Relaxed structures from a DFT study of Fe on Si's site at the Lomer edge dislocation in Si (Fd-3m)

They can include metastable forms and reference structures, such as a clean host or a free molecule. Learned potentials proposed many of the starting structures, and made any amorphous part.

The defect in the dipole's cell (FeSi559, net moment 4 μB), relaxed in r2SCAN:
560
Lattice="19.118 -19.3038 -1.9265 19.1181 19.3038 1.9234 0 0 15.3992" pbc="T T T"
Si 19.199 -17.253 -0.002
Si 21.216 -15.872 -0.002
Si 17.391 -15.846 -0.002
Si 19.641 -11.755 0.005
Si 23.48 -11.757 0.01
Si 15.919 -11.664 -0.009
Si 12.143 -11.547 -0.005
Si 21.57 -10.375 0.01
Si 25.444 -10.373 -0.001
Si 10.206 -10.289 -0.002
Si 14.073 -10.282 -0.005
Si 17.825 -10.298 -0.002
Si 8.276 -6.473 -0.001
Si 12.119 -6.469 -0.001
Si 15.833 -6.295 0.005
Si 19.454 -6.183 0.034
Si 23.368 -6.178 -0.008
Si 27.337 -6.037 -0.004
Si 31.268 -6.035 -0.003
Si 10.196 -5.239 -0.002
Si 6.492 -5.025 -0.001
Si 13.898 -5.018 -0.001
Si 17.557 -4.771 0.024
Si 21.361 -4.824 -0.006
Si 25.267 -4.748 -0.006
Si 33.332 -4.741 -0.003
Si 29.302 -4.574 -0.003
Si 9.002 -1.246 -0.001
Si 11.384 -1.243 -0.001
Si 5.411 -0.769 0
Si 14.968 -0.754 -0.001
Si 1.539 -0.713 0
Si 18.844 -0.705 -0.001
Si 22.715 -0.669 -0.003
Si 35.902 -0.669 -0.003
Si 26.662 -0.543 -0.003
Si 31.959 -0.545 -0.003
Si 18.848 -18.596 1.923
Si 17.581 -14.492 1.925
Si 21.398 -14.504 1.925
Si 23.403 -13.152 1.931
Si 19.533 -13.118 1.929
Si 15.842 -12.983 1.918
Si 10.199 -9.01 1.925
Si 14.057 -9.004 1.925
Si 17.791 -8.976 1.931
Si 21.544 -8.955 1.918
Si 25.443 -8.935 1.922
Si 29.308 -8.925 1.922
Si 8.266 -7.748 1.924
Si 12.131 -7.745 1.924
Si 15.9 -7.617 1.923
Si 23.462 -7.571 1.922
Si 19.627 -7.546 1.94
Si 27.369 -7.483 1.922
Si 10.195 -3.993 1.923
Si 6.584 -3.725 1.924
Si 13.806 -3.716 1.924
Si 17.365 -3.426 1.942
Si 21.204 -3.441 1.921
Si 25.153 -3.345 1.919
Si 33.459 -3.343 1.922
Si 29.307 -3.111 1.921
Si 8.505 -2.48 1.923
Si 11.881 -2.476 1.924
Si 4.986 -2.102 1.924
Si 15.385 -2.074 1.934
Si 19.194 -2.046 1.926
Si 23.047 -2.023 1.92
Si 35.567 -2.022 1.922
Si 27.05 -1.897 1.92
Si 31.564 -1.895 1.922
Si 7.939 1.892 1.924
Si 12.444 1.9 1.924
Si 3.939 2.017 1.925
Si 16.448 2.026 1.924
Si 20.308 2.057 1.923
Si 24.105 2.099 1.922
Si 34.521 2.098 1.921
Si 27.628 2.48 1.921
Si 31.006 2.482 1.922
Si 10.191 3.113 1.924
Si 6.045 3.338 1.925
Si 14.341 3.346 1.924
Si 18.29 3.44 1.924
Si 22.118 3.462 1.924
Si 25.704 3.722 1.922
Si 32.93 3.727 1.92
Si 29.317 3.996 1.921
Si 8.255 7.483 1.924
Si 12.129 7.485 1.924
Si 16.036 7.572 1.924
Si 19.881 7.564 1.923
Si 23.618 7.624 1.923
Si 27.389 7.75 1.922
Si 10.191 8.927 1.924
Si 14.055 8.936 1.924
Si 17.956 8.957 1.924
Si 21.727 8.985 1.923
Si 25.463 9.011 1.923
Si 23.682 12.992 1.923
Si 16.108 13.136 1.924
Si 19.975 13.108 1.923
Si 18.11 14.496 1.923
Si 21.928 14.485 1.923
Si 19.198 -17.254 3.848
Si 21.216 -15.873 3.849
Si 17.389 -15.847 3.849
Si 15.897 -11.679 3.849
Si 19.629 -11.742 3.848
Si 23.467 -11.736 3.847
Si 12.131 -11.554 3.848
Si 25.445 -10.369 3.847
Si 10.197 -10.291 3.849
Si 14.054 -10.291 3.848
Si 17.785 -10.32 3.849
Si 21.55 -10.345 3.845
Si 8.275 -6.473 3.849
Si 12.118 -6.47 3.849
Si 15.828 -6.305 3.849
Si 23.391 -6.167 3.847
Si 27.346 -6.034 3.847
Si 31.271 -6.035 3.847
Si 10.195 -5.239 3.849
Si 6.491 -5.026 3.849
Si 13.899 -5.019 3.848
Si 17.576 -4.806 3.849
Si 21.391 -4.804 3.85
Si 25.283 -4.739 3.847
Si 33.334 -4.74 3.847
Si 29.308 -4.572 3.847
Si 9.002 -1.247 3.848
Si 11.383 -1.242 3.849
Si 5.411 -0.769 3.849
Si 1.539 -0.713 3.849
Si 22.717 -0.668 3.847
Si 35.902 -0.669 3.846
Si 26.663 -0.544 3.846
Si 31.96 -0.545 3.846
Si 7.546 0.542 3.849
Si 3.604 0.664 3.85
Si 16.78 0.674 3.85
Si 20.656 0.715 3.849
Si 24.528 0.764 3.846
Si 34.095 0.765 3.846
Si 28.123 1.245 3.845
Si 30.506 1.247 3.846
Si 10.191 4.575 3.849
Si 14.216 4.743 3.849
Si 18.112 4.811 3.848
Si 21.931 4.819 3.848
Si 25.613 5.023 3.848
Si 33.028 5.033 3.841
Si 29.321 5.244 3.845
Si 8.23 6.035 3.849
Si 12.154 6.038 3.849
Si 16.109 6.17 3.849
Si 19.978 6.197 3.848
Si 23.685 6.311 3.847
Si 27.397 6.473 3.847
Si 31.243 6.48 3.844
Si 17.955 10.348 3.849
Si 21.725 10.32 3.848
Si 25.46 10.294 3.848
Si 14.055 10.371 3.849
Si 16.036 11.734 3.849
Si 19.879 11.741 3.848
Si 23.615 11.68 3.848
Si 12.127 11.821 3.849
Si 22.117 15.841 3.848
Si 18.29 15.866 3.848
Si 20.308 17.248 3.848
Si 19.527 -6.19 3.861
Si 14.962 -0.749 3.855
Si 18.846 -0.703 3.85
Si 12.832 0.554 3.852
Si 6.175 4.73 3.854
Si 18.847 -18.597 5.773
Si 17.58 -14.488 5.772
Si 21.395 -14.5 5.772
Si 19.532 -13.11 5.772
Si 23.395 -13.137 5.772
Si 15.828 -12.995 5.772
Si 10.197 -9.011 5.774
Si 14.054 -9.007 5.773
Si 17.785 -8.981 5.771
Si 21.55 -8.957 5.772
Si 25.445 -8.934 5.773
Si 29.309 -8.925 5.772
Si 8.264 -7.748 5.774
Si 12.129 -7.745 5.773
Si 15.897 -7.619 5.772
Si 19.628 -7.56 5.772
Si 23.466 -7.569 5.773
Si 27.371 -7.482 5.773
Si 10.195 -3.993 5.773
Si 6.583 -3.725 5.774
Si 13.805 -3.718 5.773
Si 17.383 -3.452 5.772
Si 21.212 -3.431 5.774
Si 25.159 -3.341 5.773
Si 33.46 -3.342 5.772
Si 29.31 -3.11 5.772
Si 8.504 -2.481 5.773
Si 11.882 -2.476 5.774
Si 4.986 -2.102 5.774
Si 15.396 -2.088 5.773
Si 19.195 -2.048 5.773
Si 23.054 -2.017 5.773
Si 35.567 -2.022 5.772
Si 27.054 -1.893 5.773
Si 31.564 -1.894 5.772
Si 7.941 1.89 5.776
Si 12.439 1.904 5.774
Si 3.939 2.016 5.775
Si 16.449 2.027 5.774
Si 20.308 2.059 5.773
Si 24.103 2.096 5.773
Si 34.52 2.098 5.771
Si 27.628 2.48 5.771
Si 31.005 2.483 5.77
Si 10.189 3.115 5.774
Si 6.046 3.335 5.777
Si 14.34 3.346 5.774
Si 18.29 3.442 5.774
Si 22.12 3.463 5.774
Si 25.703 3.72 5.773
Si 32.929 3.728 5.767
Si 29.316 3.996 5.77
Si 8.254 7.484 5.774
Si 12.128 7.485 5.774
Si 16.036 7.572 5.774
Si 19.88 7.564 5.773
Si 23.615 7.623 5.773
Si 27.383 7.747 5.773
Si 10.191 8.928 5.774
Si 14.055 8.936 5.774
Si 17.955 8.957 5.774
Si 21.725 8.984 5.773
Si 25.459 9.01 5.773
Si 23.681 12.992 5.772
Si 16.109 13.137 5.774
Si 19.975 13.108 5.773
Si 18.111 14.496 5.773
Si 21.928 14.485 5.773
Si 19.198 -17.254 7.697
Si 21.216 -15.873 7.695
Si 17.389 -15.847 7.695
Si 15.896 -11.68 7.695
Si 19.629 -11.742 7.696
Si 23.467 -11.736 7.698
Si 12.13 -11.554 7.698
Si 25.445 -10.369 7.698
Si 10.197 -10.292 7.698
Si 14.054 -10.291 7.697
Si 17.784 -10.321 7.693
Si 21.55 -10.345 7.7
Si 8.275 -6.473 7.699
Si 12.117 -6.47 7.698
Si 15.827 -6.305 7.696
Si 19.526 -6.19 7.684
Si 23.391 -6.167 7.699
Si 27.345 -6.034 7.698
Si 31.271 -6.034 7.697
Si 10.195 -5.238 7.699
Si 6.491 -5.026 7.699
Si 13.899 -5.019 7.698
Si 17.575 -4.807 7.695
Si 21.39 -4.805 7.697
Si 25.282 -4.739 7.698
Si 33.334 -4.74 7.697
Si 29.308 -4.572 7.698
Si 9.002 -1.25 7.699
Si 11.383 -1.243 7.699
Si 5.412 -0.77 7.699
Si 1.539 -0.713 7.699
Si 14.962 -0.748 7.691
Si 18.846 -0.704 7.697
Si 22.716 -0.669 7.7
Si 35.901 -0.668 7.696
Si 26.664 -0.543 7.699
Si 31.958 -0.544 7.697
Si 7.547 0.539 7.699
Si 12.832 0.554 7.695
Si 3.604 0.662 7.699
Si 16.78 0.673 7.697
Si 20.656 0.715 7.698
Si 24.527 0.764 7.702
Si 34.093 0.765 7.696
Si 28.124 1.247 7.698
Si 30.508 1.251 7.697
Si 10.191 4.575 7.699
Si 6.169 4.738 7.699
Si 14.216 4.743 7.699
Si 18.111 4.811 7.699
Si 21.929 4.818 7.699
Si 25.61 5.022 7.698
Si 33.018 5.024 7.696
Si 29.316 5.24 7.697
Si 8.229 6.037 7.699
Si 12.153 6.038 7.699
Si 16.108 6.17 7.699
Si 19.977 6.197 7.699
Si 23.683 6.311 7.698
Si 27.393 6.472 7.697
Si 31.237 6.474 7.696
Si 17.955 10.348 7.699
Si 21.724 10.32 7.698
Si 25.459 10.294 7.698
Si 14.055 10.371 7.699
Si 16.036 11.734 7.699
Si 19.879 11.741 7.698
Si 23.614 11.68 7.698
Si 12.128 11.822 7.699
Si 22.117 15.841 7.698
Si 18.29 15.866 7.698
Si 20.307 17.248 7.698
Si 18.848 -18.596 9.622
Si 17.581 -14.492 9.62
Si 21.398 -14.505 9.619
Si 23.403 -13.151 9.614
Si 19.533 -13.118 9.615
Si 15.84 -12.985 9.625
Si 10.199 -9.01 9.623
Si 14.056 -9.004 9.621
Si 17.789 -8.977 9.61
Si 21.544 -8.955 9.627
Si 25.443 -8.935 9.623
Si 29.307 -8.925 9.623
Si 8.265 -7.747 9.624
Si 12.13 -7.745 9.623
Si 15.899 -7.617 9.621
Si 23.461 -7.571 9.624
Si 19.625 -7.548 9.604
Si 27.369 -7.483 9.623
Si 10.195 -3.994 9.624
Si 6.583 -3.725 9.624
Si 13.806 -3.716 9.622
Si 17.364 -3.426 9.602
Si 21.201 -3.445 9.629
Si 25.152 -3.346 9.626
Si 33.459 -3.342 9.622
Si 29.306 -3.111 9.623
Si 8.505 -2.481 9.624
Si 11.881 -2.477 9.623
Si 4.986 -2.102 9.625
Si 15.384 -2.074 9.612
Si 19.194 -2.047 9.622
Si 23.045 -2.026 9.628
Si 35.566 -2.022 9.622
Si 27.05 -1.896 9.625
Si 31.563 -1.895 9.623
Si 7.941 1.89 9.622
Si 12.444 1.9 9.623
Si 3.939 2.016 9.623
Si 16.448 2.026 9.623
Si 20.307 2.057 9.624
Si 24.104 2.099 9.625
Si 34.52 2.098 9.621
Si 27.628 2.481 9.624
Si 31.005 2.483 9.625
Si 10.191 3.113 9.623
Si 6.046 3.336 9.62
Si 14.341 3.346 9.624
Si 18.29 3.44 9.623
Si 22.118 3.462 9.624
Si 25.703 3.722 9.624
Si 32.929 3.727 9.624
Si 29.317 3.997 9.624
Si 8.254 7.484 9.624
Si 12.128 7.485 9.624
Si 16.036 7.572 9.624
Si 19.88 7.564 9.624
Si 23.615 7.624 9.623
Si 27.383 7.747 9.622
Si 10.191 8.928 9.624
Si 14.055 8.936 9.624
Si 17.955 8.957 9.624
Si 21.725 8.984 9.623
Si 25.459 9.01 9.623
Si 23.681 12.992 9.623
Si 16.109 13.137 9.624
Si 19.975 13.108 9.623
Si 18.111 14.496 9.623
Si 21.928 14.485 9.623
Si 19.199 -17.253 11.547
Si 21.216 -15.872 11.546
Si 17.39 -15.846 11.547
Si 19.641 -11.756 11.539
Si 23.479 -11.756 11.535
Si 21.568 -10.374 11.536
Si 25.444 -10.373 11.546
Si 10.206 -10.288 11.55
Si 17.822 -10.303 11.54
Si 8.276 -6.473 11.549
Si 12.118 -6.47 11.548
Si 15.83 -6.295 11.54
Si 19.446 -6.187 11.511
Si 27.336 -6.037 11.549
Si 31.267 -6.035 11.548
Si 10.195 -5.239 11.55
Si 6.491 -5.026 11.549
Si 13.896 -5.017 11.547
Si 17.554 -4.77 11.52
Si 33.332 -4.741 11.547
Si 29.302 -4.574 11.548
Si 9.002 -1.247 11.548
Si 11.384 -1.243 11.548
Si 5.411 -0.769 11.549
Si 14.968 -0.754 11.547
Si 1.539 -0.713 11.549
Si 18.843 -0.705 11.548
Si 22.715 -0.67 11.55
Si 35.902 -0.669 11.546
Si 26.661 -0.544 11.549
Si 31.959 -0.545 11.547
Si 7.546 0.542 11.548
Si 12.836 0.551 11.548
Si 3.603 0.664 11.549
Si 16.78 0.673 11.548
Si 20.654 0.713 11.548
Si 24.525 0.763 11.549
Si 34.095 0.765 11.546
Si 28.123 1.245 11.548
Si 30.506 1.247 11.548
Si 10.192 4.574 11.548
Si 6.175 4.73 11.543
Si 14.216 4.743 11.549
Si 18.112 4.81 11.548
Si 21.93 4.819 11.549
Si 25.613 5.025 11.549
Si 29.321 5.244 11.549
Si 8.23 6.035 11.548
Si 12.154 6.037 11.549
Si 16.109 6.169 11.549
Si 19.977 6.197 11.549
Si 23.684 6.311 11.548
Si 27.397 6.474 11.549
Si 31.243 6.48 11.549
Si 17.955 10.348 11.549
Si 21.725 10.32 11.548
Si 25.46 10.294 11.548
Si 14.055 10.371 11.549
Si 16.036 11.734 11.549
Si 19.879 11.741 11.548
Si 23.615 11.68 11.548
Si 12.127 11.821 11.549
Si 22.117 15.841 11.548
Si 18.289 15.866 11.548
Si 20.307 17.247 11.548
Si 15.916 -11.666 11.552
Si 12.143 -11.547 11.551
Si 14.072 -10.282 11.55
Si 23.367 -6.179 11.554
Si 21.358 -4.83 11.558
Si 25.266 -4.748 11.551
Si 33.026 5.032 11.55
Si 18.848 -18.596 13.473
Si 17.584 -14.491 13.472
Si 21.397 -14.503 13.472
Si 19.535 -13.112 13.472
Si 23.398 -13.143 13.472
Si 15.842 -12.985 13.472
Si 10.222 -9.007 13.474
Si 14.109 -8.994 13.472
Si 17.871 -8.964 13.465
Si 21.506 -9.037 13.473
Si 25.423 -8.939 13.473
Si 29.301 -8.927 13.472
Si 8.28 -7.748 13.474
Si 12.165 -7.742 13.473
Si 15.972 -7.59 13.472
Si 23.413 -7.592 13.473
Fe 19.717 -7.471 13.472
Si 27.357 -7.486 13.472
Si 10.195 -3.992 13.473
Si 6.584 -3.724 13.474
Si 13.805 -3.718 13.473
Si 17.375 -3.449 13.472
Si 21.194 -3.446 13.474
Si 25.149 -3.345 13.472
Si 33.459 -3.343 13.472
Si 29.305 -3.111 13.472
Si 8.505 -2.479 13.473
Si 11.881 -2.476 13.474
Si 4.986 -2.101 13.474
Si 15.393 -2.086 13.473
Si 19.188 -2.048 13.473
Si 23.04 -2.029 13.473
Si 35.566 -2.022 13.471
Si 27.047 -1.897 13.472
Si 31.563 -1.895 13.472
Si 7.939 1.892 13.473
Si 12.444 1.9 13.473
Si 3.939 2.017 13.473
Si 16.448 2.026 13.473
Si 20.307 2.057 13.473
Si 24.104 2.099 13.473
Si 34.521 2.098 13.471
Si 27.628 2.481 13.472
Si 31.006 2.482 13.473
Si 10.191 3.113 13.473
Si 6.045 3.338 13.472
Si 14.341 3.345 13.474
Si 18.29 3.44 13.473
Si 22.118 3.462 13.473
Si 25.703 3.721 13.473
Si 32.929 3.727 13.472
Si 29.317 3.996 13.472
Si 8.255 7.483 13.474
Si 12.128 7.485 13.474
Si 16.036 7.572 13.474
Si 19.881 7.564 13.473
Si 23.618 7.624 13.473
Si 27.389 7.75 13.473
Si 10.19 8.927 13.474
Si 14.055 8.936 13.474
Si 17.956 8.957 13.474
Si 21.727 8.984 13.473
Si 25.463 9.011 13.473
Si 23.682 12.992 13.473
Si 16.107 13.137 13.474
Si 19.975 13.108 13.473
Si 18.11 14.496 13.473
Si 21.928 14.485 13.473
Si 7.546 0.542 15.399
Si 12.836 0.551 15.398
Si 3.604 0.664 15.399
Si 16.78 0.673 15.398
Si 20.654 0.713 15.397
Si 24.526 0.763 15.397
Si 34.095 0.765 15.396
Si 28.123 1.245 15.396
Si 30.506 1.247 15.397
Si 10.192 4.574 15.398
Si 6.171 4.735 15.398
Si 14.216 4.743 15.399
Si 18.112 4.81 15.398
Si 21.931 4.819 15.398
Si 25.613 5.024 15.397
Si 33.028 5.031 15.396
Si 29.321 5.243 15.397
Si 8.23 6.035 15.398
Si 12.154 6.037 15.398
Si 16.109 6.169 15.399
Si 19.977 6.197 15.398
Si 23.685 6.311 15.397
Si 27.398 6.474 15.397
Si 31.244 6.478 15.396
Si 17.956 10.348 15.398
Si 21.729 10.32 15.398
Si 25.47 10.295 15.397
Si 14.053 10.371 15.398
Si 16.035 11.734 15.398
Si 19.881 11.74 15.398
Si 23.621 11.679 15.397
Si 12.123 11.821 15.398
Si 22.117 15.841 15.398
Si 18.289 15.866 15.398
Si 20.307 17.248 15.397
